Relaxed structures from a DFT study of a Si dangling bond (backed by three O) near the interface of SiO2 on Si(001)

They can include metastable forms and reference structures, such as a clean host or a free molecule. Learned potentials proposed many of the starting structures, and made any amorphous part.

A reaction's end (H7O86Si166, charge +1), relaxed in HSE06:
259
Lattice="12.1738 0 0 0 12.1738 0 -0.3008 0.1299 29.8115" pbc="T T T"
O 0.977 8.333 0.036
O 5.99 6.081 0.138
Si 9.374 11.264 0.135
O 3.826 1.378 0.256
Si 2.47 8.956 0.429
O 10.436 10.115 0.514
Si 2.274 0.926 0.572
Si 5.304 1.917 0.725
Si 4.501 5.56 0.658
Si 7.475 6.625 0.702
Si 11.734 7.688 0.656
Si 7.133 10.571 0.658
Si 11.915 3.913 0.769
Si 9.57 3.297 0.928
O 9.874 0.329 1.026
Si 2.333 10.984 1.708
Si 3.529 7.344 1.843
Si 10.919 9.44 1.947
Si 6.125 0.078 1.953
Si 1.125 2.437 1.977
Si 12.109 5.877 2.006
Si 7.215 8.596 1.958
Si 4.832 3.739 2.085
Si 8.424 4.976 2.066
Si 9.667 1.403 2.242
Si 0.527 10.418 3.186
Si 4.184 11.559 3.166
Si 2.931 3.145 3.331
Si 1.775 6.644 3.276
Si 5.334 8.012 3.257
Si 6.651 4.286 3.429
Si 10.259 5.561 3.409
Si 9.051 9.095 3.351
Si 7.814 0.69 3.457
Si 11.591 1.781 3.467
Si 3.554 1.222 4.572
Si 1.134 8.549 4.557
Si 4.759 9.804 4.644
Si 10.886 3.679 4.704
Si 2.373 4.92 4.735
Si 5.999 6.182 4.654
Si 8.45 10.961 4.685
Si -0.042 12.108 4.739
Si 7.212 2.484 4.804
Si 9.66 7.347 4.779
Si 1.789 0.61 6.024
Si 5.337 1.834 6.028
Si 4.209 5.531 6.048
Si 11.531 7.972 6.03
Si 2.936 9.156 5.983
Si 6.601 10.368 6.021
Si 9.074 3.075 6.087
Si 0.529 4.306 6.055
Si 7.806 6.736 6.068
Si 10.268 11.555 6.057
Si 9.674 1.228 7.4
Si 1.149 2.453 7.37
Si 4.782 3.676 7.383
Si 8.436 4.904 7.417
Si -0.068 6.135 7.395
Si 3.571 7.354 7.384
Si 7.208 8.559 7.415
Si 10.884 9.755 7.425
Si 2.363 10.966 7.384
Si 5.99 12.194 7.382
Si 7.827 0.635 8.731
Si 11.498 1.855 8.739
Si 2.963 3.076 8.737
Si 1.757 6.724 8.748
Si 4.177 11.571 8.747
Si 6.606 4.269 8.754
Si 10.276 5.522 8.75
Si 5.391 7.938 8.768
Si 9.045 9.142 8.772
Si 0.536 10.394 8.756
Si -0.073 0.052 10.111
Si 3.568 1.244 10.086
Si 7.236 2.454 10.106
Si 10.898 3.687 10.098
Si 2.375 4.894 10.104
Si 5.99 6.089 10.122
Si 9.64 7.305 10.133
Si 1.126 8.549 10.087
Si 4.786 9.765 10.114
Si 8.435 10.994 10.096
Si 5.398 1.839 11.439
Si 2.949 9.134 11.436
Si 10.26 11.622 11.445
Si 1.749 0.661 11.468
Si 9.062 3.098 11.455
Si 0.568 4.269 11.458
Si 4.174 5.488 11.504
Si 7.815 6.673 11.495
Si 11.484 7.929 11.451
Si 6.611 10.392 11.456
Si 9.675 1.288 12.805
Si 4.811 3.633 12.833
Si -0.037 6.094 12.786
Si 3.538 7.338 12.834
Si 7.19 8.543 12.773
Si 10.834 9.77 12.762
Si 2.333 10.964 12.754
Si 6.006 12.221 12.823
Si 1.185 2.476 12.878
Si 8.436 4.857 12.9
Si 5.377 7.966 14.145
Si 8.991 9.191 14.104
Si 0.51 10.327 14.081
Si 4.144 11.54 14.115
Si 7.838 0.737 14.161
Si 11.486 1.905 14.189
Si 10.345 5.511 14.152
Si 1.74 6.674 14.212
Si 3.048 3.019 14.264
Si 6.573 4.221 14.267
Si 9.713 7.39 15.411
Si 8.378 11.049 15.434
Si -0.136 12.157 15.417
Si 5.972 6.158 15.479
Si 1.068 8.521 15.512
Si 4.786 9.773 15.525
Si 3.631 1.118 15.605
Si 10.89 3.714 15.597
Si 2.499 4.887 15.587
Si 7.148 2.387 15.731
Si 7.938 6.591 16.639
Si 10.282 11.38 16.743
Si 1.823 12.215 16.673
Si 11.281 8.413 16.837
Si 2.851 9.301 16.778
Si 6.446 10.908 16.767
Si 8.872 3.556 16.874
Si 0.67 4.229 16.86
Si 5.557 1.03 16.995
Si 4.303 5.561 17.005
O 8.276 5.062 17.113
O 10.786 9.908 17.25
O 2.308 10.779 17.281
H 4.787 4.33 17.699
O 0.477 5.555 17.764
O 1.027 3.007 17.926
O 7.853 7.63 17.893
H 10.059 12.24 17.935
O 3.088 8.406 18.138
O 6.872 10.149 18.167
O 11.447 7.754 18.314
O 1.36 0.54 18.356
O 9.21 3.104 18.413
Si 4.156 7.283 18.65
Si 7.035 8.668 18.81
Si 11.717 6.273 18.861
H 1.476 11.942 18.939
O 10.325 5.479 18.969
O 5.548 8.054 18.956
Si 1.613 2.077 19.07
Si 4.637 1.325 19.203
O 3.204 2.171 19.229
Si 9.643 4.152 19.579
O 4.29 12.014 19.803
O 3.721 6.71 20.129
O 5.63 2.103 20.204
O 0.349 6.295 20.232
O 7.846 8.821 20.193
O 0.77 1.983 20.424
O 10.774 3.421 20.44
O 8.392 4.617 20.453
H 2.127 11.046 20.618
O 6.074 5.726 20.81
O 10.587 0.883 21.125
O 7.998 1.46 21.105
H 2.403 7.889 21.068
O 8.729 11.144 21.12
Si 3.477 11.405 21.093
Si 11.508 2.218 21.18
Si 4.705 6.356 21.394
Si 6.552 2.021 21.535
Si 7.264 4.92 21.543
Si 8.118 9.701 21.525
Si 9.114 0.432 21.663
Si 0.509 6.97 21.684
O 1.686 8.072 21.682
O 4.188 10.106 21.709
O 6.713 3.513 22.122
O 11.309 7.699 22.076
O 3.35 0.378 22.217
O 5.044 7.708 22.195
O 3.999 5.241 22.317
O 6.703 9.833 22.277
O 9.17 9.04 22.53
Si 5.234 9.258 22.601
O 5.854 1.075 22.656
O 11.767 2.68 22.697
O 0.782 5.726 22.673
O 7.771 5.824 22.782
Si 4.335 1.154 23.241
O 3.901 2.699 23.181
O 9.969 4.586 23.212
Si 10.369 8.257 23.248
O 9.056 0.514 23.273
Si 3.874 4.248 23.59
Si 10.998 3.523 23.855
Si 8.949 5.652 23.88
O 9.72 7.046 24.107
Si 1.077 5.323 24.198
O 5.006 9.427 24.196
O 2.452 4.511 24.284
O 11.258 9.165 24.251
O 11.316 0.256 24.484
Si 9.859 0.932 24.606
O 4.237 0.464 24.701
O 10.096 2.522 24.733
O -0.086 4.323 24.732
O 5.039 4.536 24.675
O 1.7 12.003 24.99
O 1.146 6.668 25.065
O 4.809 7.066 25.155
O 8.395 5.112 25.285
Si 5.44 8.517 25.474
O 7.062 8.512 25.635
Si 0.227 12.166 25.639
Si 3.085 0.113 25.791
O 9.071 0.448 25.904
Si 4.944 5.628 25.87
Si 11.175 9.385 25.864
O 9.588 9.425 26.137
O -0.248 10.759 26.317
Si 1.126 7.384 26.509
O 2.263 8.532 26.528
O 0.324 1.32 26.599
O 11.872 8.144 26.651
Si 8.072 9.276 26.655
O 2.914 1.406 26.754
Si 7.753 5.082 26.763
O 3.675 5.247 26.77
O 6.282 5.743 26.751
O 7.465 10.767 26.838
O 3.309 11.016 26.752
O 4.814 8.995 26.888
O 7.462 3.567 27.215
Si 8.292 12.107 27.203
Si 3.322 9.491 27.279
Si 1.566 1.937 27.488
O 1.757 3.557 27.639
O 1.398 6.215 27.614
O 7.295 1.054 27.77
Si 2.489 5.012 27.831
O 8.727 5.896 27.77
O 8.162 8.481 28.055
Si 7.296 2.526 28.431
O 9.332 11.736 28.381
Si 8.741 7.162 28.814
O 1.288 1.222 28.913
O 3.021 9.394 28.866
H -0.162 4.274 29.171
H 6.041 10.486 29.231
O 5.904 2.596 29.269
O 3.184 5.168 29.284
O 10.268 7.433 29.347
O 8.564 2.823 29.378

A reaction's end (H7O86Si166, charge +1), relaxed in HSE06:
259
Lattice="12.1738 0 0 0 12.1738 0 -0.3008 0.1299 29.8115" pbc="T T T"
O 0.978 8.332 0.038
O 5.988 6.083 0.133
Si 9.371 11.262 0.14
O 3.823 1.38 0.248
Si 2.468 8.954 0.446
O 10.437 10.118 0.52
Si 2.273 0.924 0.58
Si 5.303 1.916 0.722
Si 4.502 5.562 0.661
Si 7.472 6.626 0.706
Si 11.734 7.689 0.663
Si 7.131 10.571 0.662
Si 11.914 3.914 0.773
Si 9.569 3.299 0.932
O 9.867 0.337 1.016
Si 2.331 10.985 1.718
Si 3.528 7.34 1.852
Si 6.122 0.079 1.954
Si 1.124 2.437 1.98
Si 12.107 5.877 2.011
Si 7.213 8.596 1.963
Si 10.919 9.441 1.953
Si 4.832 3.738 2.084
Si 8.422 4.977 2.069
Si 9.664 1.403 2.242
Si 0.525 10.418 3.194
Si 4.184 11.56 3.172
Si 2.93 3.144 3.334
Si 1.772 6.642 3.282
Si 5.333 8.012 3.264
Si 6.648 4.286 3.431
Si 10.256 5.561 3.413
Si 9.049 9.095 3.356
Si 7.812 0.689 3.458
Si 11.588 1.779 3.468
Si 3.552 1.222 4.577
Si 1.133 8.548 4.563
Si 10.882 3.678 4.706
Si 2.371 4.917 4.74
Si 5.997 6.18 4.659
Si 4.757 9.804 4.65
Si 8.447 10.962 4.689
Si -0.045 12.11 4.744
Si 7.209 2.484 4.806
Si 9.658 7.346 4.783
Si 1.786 0.611 6.029
Si 5.335 1.834 6.033
Si 11.529 7.972 6.035
Si 2.934 9.155 5.988
Si 6.6 10.368 6.026
Si 9.07 3.074 6.09
Si 0.525 4.304 6.057
Si 4.207 5.53 6.053
Si 7.803 6.736 6.073
Si 10.264 11.556 6.062
Si 9.67 1.23 7.406
Si 1.145 2.454 7.375
Si 4.779 3.675 7.389
Si 8.432 4.903 7.421
Si -0.071 6.133 7.398
Si 3.569 7.353 7.388
Si 7.206 8.558 7.42
Si 10.881 9.755 7.429
Si 2.359 10.966 7.388
Si 5.988 12.195 7.387
Si 7.824 0.637 8.737
Si 11.495 1.856 8.746
Si 2.958 3.076 8.742
Si 6.602 4.269 8.761
Si 10.272 5.521 8.753
Si 1.753 6.723 8.751
Si 5.389 7.936 8.773
Si 9.044 9.142 8.777
Si 0.532 10.395 8.762
Si 4.173 11.571 8.751
Si -0.076 0.053 10.117
Si 3.56 1.242 10.091
Si 7.232 2.455 10.114
Si 10.896 3.689 10.105
Si 2.37 4.895 10.109
Si 5.985 6.089 10.13
Si 9.637 7.303 10.135
Si 1.12 8.546 10.09
Si 4.782 9.764 10.116
Si 8.435 10.995 10.099
Si 5.389 1.841 11.44
Si 2.944 9.134 11.436
Si 1.743 0.659 11.478
Si 9.062 3.097 11.462
Si 0.565 4.272 11.466
Si 4.166 5.49 11.512
Si 7.813 6.673 11.5
Si 11.478 7.926 11.455
Si 6.608 10.393 11.455
Si 10.258 11.622 11.451
Si 9.679 1.29 12.815
Si 4.799 3.631 12.839
Si -0.037 6.097 12.798
Si 3.526 7.342 12.841
Si 7.187 8.545 12.773
Si 10.832 9.766 12.764
Si 2.324 10.956 12.758
Si 5.993 12.219 12.819
Si 1.18 2.479 12.886
Si 8.442 4.859 12.906
Si 7.826 0.738 14.15
Si 5.371 7.971 14.142
Si 8.986 9.193 14.104
Si 0.5 10.322 14.088
Si 4.134 11.545 14.112
Si 11.493 1.893 14.206
Si 10.351 5.507 14.168
Si 1.733 6.69 14.235
Si 3.042 3.01 14.277
Si 6.571 4.221 14.259
Si 9.717 7.397 15.414
Si 8.372 11.058 15.426
Si -0.104 12.147 15.424
Si 5.976 6.16 15.466
Si 1.051 8.534 15.546
Si 4.77 9.774 15.522
Si 3.571 1.089 15.607
Si 10.909 3.707 15.615
Si 2.494 4.89 15.592
Si 7.15 2.392 15.722
Si 7.94 6.587 16.627
Si 10.278 11.421 16.72
Si 1.778 0.074 16.807
Si 2.839 9.334 16.797
Si 6.438 10.907 16.75
Si 5.535 1.028 16.941
Si 8.878 3.554 16.868
Si 0.667 4.301 16.901
Si 11.248 8.449 16.865
Si 4.31 5.566 16.992
O 8.278 5.061 17.112
O 10.74 9.943 17.249
O 2.335 10.796 17.328
O 0.387 5.729 17.625
H 4.798 4.35 17.709
H 10.031 0.121 17.898
O 7.838 7.627 17.884
O 1.032 3.282 18.133
O 3.099 8.422 18.155
O 6.853 10.155 18.167
O 1.317 0.693 18.254
O 9.202 3.097 18.411
O 11.343 7.823 18.372
Si 4.165 7.288 18.631
Si 11.673 6.323 18.827
Si 7.034 8.672 18.796
Si 1.582 2.074 19.027
O 10.321 5.469 18.974
O 5.552 8.058 18.991
Si 4.609 1.377 19.125
O 3.198 2.19 19.236
Si 9.655 4.134 19.575
O 4.26 12.012 19.778
O 3.724 6.708 20.119
O 5.626 2.055 20.178
O 0.344 6.3 20.184
O 7.858 8.83 20.179
O 0.799 1.961 20.443
O 10.78 3.404 20.44
H 2.071 11.129 20.4
O 8.404 4.585 20.466
O 6.084 5.703 20.789
H 2.425 7.842 20.947
H 2.101 10.537 20.907
O 10.598 0.88 21.145
O 7.991 1.438 21.109
O 8.744 11.143 21.145
Si 11.543 2.207 21.167
Si 3.763 11.463 21.166
Si 4.713 6.328 21.363
Si 6.544 2.004 21.507
Si 7.267 4.896 21.536
O 1.699 8.145 21.508
Si 8.142 9.693 21.511
Si 0.529 7.02 21.607
Si 9.13 0.437 21.675
O 4.219 10.069 21.707
O 11.346 7.758 22.039
O 6.684 3.49 22.107
O 5.056 7.672 22.191
O 3.328 0.341 22.252
O 4.006 5.221 22.291
O 6.714 9.822 22.265
O 9.168 9.019 22.531
O 5.81 1.042 22.613
O 0.855 5.821 22.634
Si 5.286 9.194 22.622
O 11.79 2.68 22.691
O 7.752 5.801 22.784
O 3.875 2.695 23.189
O 9.942 4.549 23.182
Si 10.389 8.25 23.228
O 9.057 0.54 23.286
Si 4.331 1.173 23.279
Si 3.865 4.257 23.58
Si 11.01 3.527 23.829
Si 8.951 5.632 23.863
O 9.757 7.013 24.059
Si 1.086 5.378 24.159
O 11.266 9.155 24.245
O 5.019 9.402 24.196
O 2.444 4.534 24.262
O 11.328 0.248 24.477
Si 9.879 0.944 24.613
O 4.239 0.46 24.717
O 10.144 2.529 24.749
O -0.095 4.393 24.671
O 5.035 4.531 24.661
O 1.17 6.704 25.048
O 1.712 11.992 24.998
O 4.802 7.057 25.164
O 8.411 5.118 25.282
Si 5.444 8.499 25.495
O 7.064 8.504 25.641
Si 0.231 12.159 25.64
Si 3.085 12.283 25.817
O 9.095 0.458 25.911
Si 4.945 5.612 25.87
Si 11.177 9.376 25.859
O 9.589 9.411 26.122
O -0.246 10.751 26.312
Si 1.134 7.39 26.508
O 2.266 8.544 26.538
O 0.33 1.312 26.598
O 11.875 8.139 26.648
O 6.288 5.735 26.736
Si 8.078 9.277 26.657
O 2.915 1.409 26.762
Si 7.764 5.082 26.76
O 3.679 5.219 26.764
O 7.477 10.772 26.816
O 3.324 11.015 26.769
O 4.817 8.992 26.898
O 7.471 3.567 27.21
Si 8.303 12.109 27.202
Si 3.327 9.489 27.302
Si 1.562 1.935 27.5
O 1.751 3.554 27.642
O 1.406 6.21 27.596
O 7.302 1.057 27.761
Si 2.49 5.006 27.831
O 8.728 5.906 27.767
O 8.166 8.489 28.058
Si 7.299 2.527 28.431
O 9.332 11.723 28.381
Si 8.742 7.166 28.821
O 1.284 1.213 28.917
O 3.027 9.391 28.883
H -0.166 4.276 29.173
H 6.046 10.486 29.229
O 5.903 2.591 29.26
O 3.185 5.173 29.279
O 10.27 7.437 29.348
O 8.564 2.827 29.377

A reaction's end (H7O86Si166, charge +1), relaxed in r2SCAN:
259
Lattice="12.1738 0 0 0 12.1738 0 -0.3008 0.1299 29.8115" pbc="T T T"
O 0.981 8.33 0.004
O 5.984 6.073 0.103
Si 9.365 11.25 0.116
O 3.817 1.392 0.208
Si 2.473 8.95 0.428
Si 2.269 0.925 0.549
O 10.427 10.093 0.482
Si 11.74 7.682 0.637
Si 7.121 10.567 0.633
Si 5.296 1.922 0.7
Si 11.916 3.911 0.735
Si 4.499 5.555 0.65
Si 7.471 6.619 0.681
Si 9.569 3.287 0.896
O 9.882 0.313 1.004
Si 2.33 10.985 1.693
Si 3.528 7.338 1.838
Si 6.12 0.081 1.927
Si 7.211 8.591 1.938
Si 10.916 9.435 1.928
Si 1.123 2.437 1.954
Si 8.422 4.966 2.04
Si 12.11 5.87 1.986
Si 4.831 3.735 2.076
Si 9.668 1.396 2.219
Si 5.335 8.009 3.25
Si 0.52 10.418 3.171
Si 4.182 11.561 3.154
Si 2.927 3.141 3.32
Si 1.771 6.639 3.267
Si 9.048 9.093 3.335
Si 7.812 0.689 3.436
Si 6.652 4.283 3.416
Si 10.256 5.555 3.391
Si 11.587 1.782 3.451
Si 1.129 8.549 4.548
Si 3.552 1.22 4.568
Si 5.999 6.177 4.649
Si 4.758 9.804 4.636
Si 10.882 3.678 4.697
Si 2.37 4.915 4.729
Si 8.447 10.961 4.672
Si -0.044 12.111 4.728
Si 7.212 2.48 4.793
Si 9.657 7.343 4.764
Si 1.785 0.608 6.022
Si 5.338 1.833 6.025
Si 4.207 5.527 6.045
Si 11.526 7.97 6.024
Si 2.934 9.155 5.977
Si 6.601 10.368 6.016
Si 9.071 3.072 6.083
Si 0.525 4.303 6.051
Si 7.806 6.734 6.065
Si 10.265 11.556 6.051
Si 9.673 1.227 7.402
Si 1.146 2.452 7.373
Si 4.78 3.674 7.386
Si 8.433 4.902 7.418
Si -0.071 6.133 7.395
Si 3.569 7.352 7.382
Si 7.207 8.558 7.414
Si 10.881 9.755 7.422
Si 2.36 10.964 7.384
Si 5.989 12.193 7.383
Si 7.826 0.635 8.738
Si 11.497 1.854 8.748
Si 2.959 3.075 8.743
Si 6.603 4.269 8.762
Si 10.273 5.521 8.754
Si 1.754 6.724 8.751
Si 5.389 7.936 8.771
Si 9.045 9.143 8.775
Si 0.533 10.392 8.76
Si 4.174 11.569 8.751
Si -0.074 0.049 10.121
Si 3.562 1.241 10.095
Si 7.235 2.454 10.118
Si 10.898 3.688 10.109
Si 2.372 4.895 10.114
Si 5.986 6.09 10.134
Si 9.64 7.304 10.14
Si 1.122 8.546 10.096
Si 4.784 9.762 10.121
Si 8.436 10.994 10.105
Si 5.392 1.839 11.448
Si 2.946 9.134 11.447
Si 1.747 0.656 11.486
Si 9.065 3.096 11.471
Si 0.567 4.273 11.475
Si 4.168 5.491 11.521
Si 7.815 6.677 11.507
Si 11.48 7.926 11.466
Si 6.61 10.391 11.465
Si 10.26 11.619 11.46
Si 9.683 1.288 12.826
Si 4.803 3.631 12.849
Si -0.034 6.097 12.813
Si 7.189 8.544 12.791
Si 10.834 9.765 12.782
Si 2.328 10.956 12.775
Si 5.994 12.217 12.832
Si 1.182 2.478 12.895
Si 8.445 4.862 12.915
Si 3.529 7.343 12.856
Si 8.989 9.189 14.129
Si 0.502 10.325 14.109
Si 4.138 11.542 14.136
Si 7.83 0.734 14.162
Si 11.496 1.893 14.22
Si 10.352 5.51 14.185
Si 5.373 7.971 14.165
Si 3.046 3.008 14.289
Si 6.576 4.223 14.272
Si 1.736 6.691 14.254
Si 9.721 7.394 15.446
Si 8.372 11.057 15.449
Si -0.101 12.152 15.449
Si 5.979 6.159 15.489
Si 3.575 1.092 15.63
Si 10.912 3.707 15.631
Si 2.5 4.885 15.608
Si 1.05 8.535 15.57
Si 4.774 9.771 15.556
Si 7.159 2.394 15.733
Si 7.942 6.58 16.656
Si 10.276 11.43 16.745
Si 1.78 0.081 16.836
Si 2.835 9.334 16.826
Si 6.443 10.908 16.786
Si 8.885 3.548 16.89
Si 0.668 4.306 16.914
Si 11.25 8.456 16.898
Si 5.547 1.042 16.959
Si 4.311 5.565 17.017
O 8.278 5.053 17.15
O 10.736 9.951 17.285
O 2.333 10.799 17.363
O 0.394 5.747 17.623
H 4.803 4.351 17.74
H 10.027 0.137 17.919
O 7.837 7.618 17.918
O 1.017 3.295 18.162
O 3.083 8.425 18.191
O 6.866 10.158 18.205
O 1.323 0.698 18.289
O 9.223 3.085 18.432
O 11.355 7.834 18.41
Si 4.156 7.29 18.657
Si 11.688 6.324 18.842
Si 7.033 8.668 18.828
O 10.331 5.472 18.979
O 5.542 8.066 19.019
Si 4.622 1.412 19.129
Si 1.585 2.089 19.052
O 3.203 2.215 19.249
Si 9.665 4.137 19.59
O 4.292 12.031 19.761
O 3.71 6.703 20.142
O 5.625 2.103 20.191
O 0.37 6.28 20.193
O 7.858 8.81 20.213
H 2.104 11.141 20.303
O 0.813 1.977 20.475
O 10.79 3.425 20.473
O 8.402 4.591 20.465
O 6.07 5.689 20.791
H 2.092 10.594 20.854
H 2.433 7.832 20.99
O 10.607 0.888 21.147
O 8 1.457 21.085
O 8.745 11.149 21.129
Si 3.778 11.47 21.141
Si 11.551 2.217 21.191
Si 4.71 6.327 21.381
Si 6.557 2.022 21.511
Si 7.269 4.906 21.541
Si 8.149 9.702 21.527
Si 0.533 6.987 21.629
O 1.707 8.112 21.567
Si 9.13 0.446 21.659
O 4.225 10.067 21.675
O 11.338 7.726 22.04
O 6.706 3.499 22.14
O 3.335 0.344 22.232
O 5.077 7.679 22.19
O 3.998 5.235 22.326
O 6.72 9.847 22.284
O 5.824 1.04 22.604
O 9.184 9.042 22.551
Si 5.288 9.207 22.614
O 11.793 2.678 22.721
O 0.835 5.774 22.651
O 7.76 5.837 22.772
O 3.884 2.693 23.181
O 9.944 4.561 23.181
Si 10.402 8.251 23.235
O 9.036 0.545 23.271
Si 4.341 1.168 23.265
Si 3.861 4.25 23.601
Si 10.998 3.53 23.848
Si 8.951 5.648 23.86
O 9.762 7.024 24.083
Si 1.076 5.356 24.184
O 11.299 9.154 24.24
O 4.998 9.418 24.188
O 2.436 4.508 24.29
O 11.315 0.246 24.454
Si 9.863 0.941 24.599
O 4.247 0.448 24.7
O -0.112 4.384 24.713
O 5.034 4.513 24.686
O 10.114 2.53 24.753
O 1.709 11.993 24.975
O 1.162 6.698 25.055
O 4.803 7.053 25.129
O 8.387 5.119 25.266
Si 5.442 8.498 25.47
O 7.067 8.494 25.601
Si 0.225 12.168 25.616
Si 3.084 12.28 25.797
O 9.078 0.444 25.894
Si 4.942 5.623 25.871
Si 11.181 9.387 25.853
O 9.586 9.427 26.091
O -0.245 10.764 26.308
Si 1.124 7.395 26.512
O 2.264 8.544 26.525
O 0.323 1.332 26.561
Si 8.074 9.27 26.626
O 2.914 1.413 26.737
Si 7.752 5.081 26.75
O 6.282 5.755 26.747
O 11.866 8.148 26.657
O 3.665 5.262 26.766
O 7.455 10.758 26.798
O 3.328 11.013 26.754
O 4.825 8.98 26.885
O 7.454 3.56 27.183
Si 8.281 12.098 27.183
Si 3.334 9.485 27.286
Si 1.557 1.942 27.471
O 1.747 3.561 27.616
O 1.386 6.221 27.613
O 7.274 1.044 27.742
Si 2.476 5.015 27.828
O 8.736 5.888 27.754
O 8.169 8.477 28.025
Si 7.287 2.52 28.404
O 9.323 11.72 28.357
Si 8.744 7.158 28.8
O 1.273 1.211 28.886
O 3.041 9.385 28.869
H -0.159 4.279 29.137
O 5.893 2.608 29.238
H 6.038 10.481 29.198
O 8.566 2.801 29.343
O 3.171 5.155 29.281
O 10.277 7.431 29.319
